Relaxed structures: InOCl on PtSe2

In the stack, the two sheets are strained by up to about 3% to share a cell.

The stack (Cl12In12O12Pt8Se16), relaxed in r2SCAN+rVV10:
60
Lattice="7.2202 0 0 -3.6101 12.5186 0 0 0 25.6608" pbc="T T F"
Se 0.001 2.085 6.954
Se 3.611 2.085 6.954
Se 1.805 5.218 6.951
Se 5.415 5.218 6.951
Se 0 8.348 6.961
Se 3.61 8.348 6.961
Se -1.806 11.472 6.961
Se 1.804 11.472 6.961
Pt 3.608 0 8.326
Pt 7.218 0 8.326
Pt 1.806 3.132 8.32
Pt 5.416 3.132 8.32
Pt -0.001 6.258 8.321
Pt 3.609 6.258 8.321
Pt -1.805 9.388 8.334
Pt 1.805 9.388 8.334
Se 1.801 1.051 9.687
Se 5.411 1.051 9.687
Se 0.004 4.173 9.691
Se 3.614 4.173 9.691
Se -1.808 7.295 9.693
Se 1.802 7.295 9.693
Se 0.001 10.434 9.705
Se 3.611 10.434 9.705
Cl 2.122 0.159 13.109
Cl 5.732 0.159 13.109
Cl 2.108 4.343 13.094
Cl 5.718 4.343 13.094
Cl -1.493 8.526 13.101
Cl 2.117 8.526 13.101
In 0.311 0.169 14.896
In 3.921 0.169 14.896
In 0.31 4.344 14.889
In 3.92 4.343 14.889
In 0.31 8.516 14.892
In 3.92 8.516 14.892
O 0.309 2.257 15.487
O 3.919 2.257 15.487
O 0.311 6.429 15.487
O 3.921 6.429 15.487
O 0.31 10.602 15.491
O 3.92 10.602 15.491
O 2.115 0.17 16.226
O 5.726 0.17 16.226
O 2.116 4.343 16.22
O 5.726 4.343 16.22
O -1.496 8.515 16.223
O 2.114 8.515 16.223
In 2.114 2.256 16.82
In 5.724 2.256 16.82
In -1.495 6.43 16.82
In 2.115 6.43 16.82
In -1.494 10.602 16.821
In 2.116 10.602 16.821
Cl 0.309 2.258 18.608
Cl 3.919 2.258 18.608
Cl 0.31 6.429 18.607
Cl 3.92 6.429 18.607
Cl 0.312 10.601 18.609
Cl 3.922 10.601 18.609
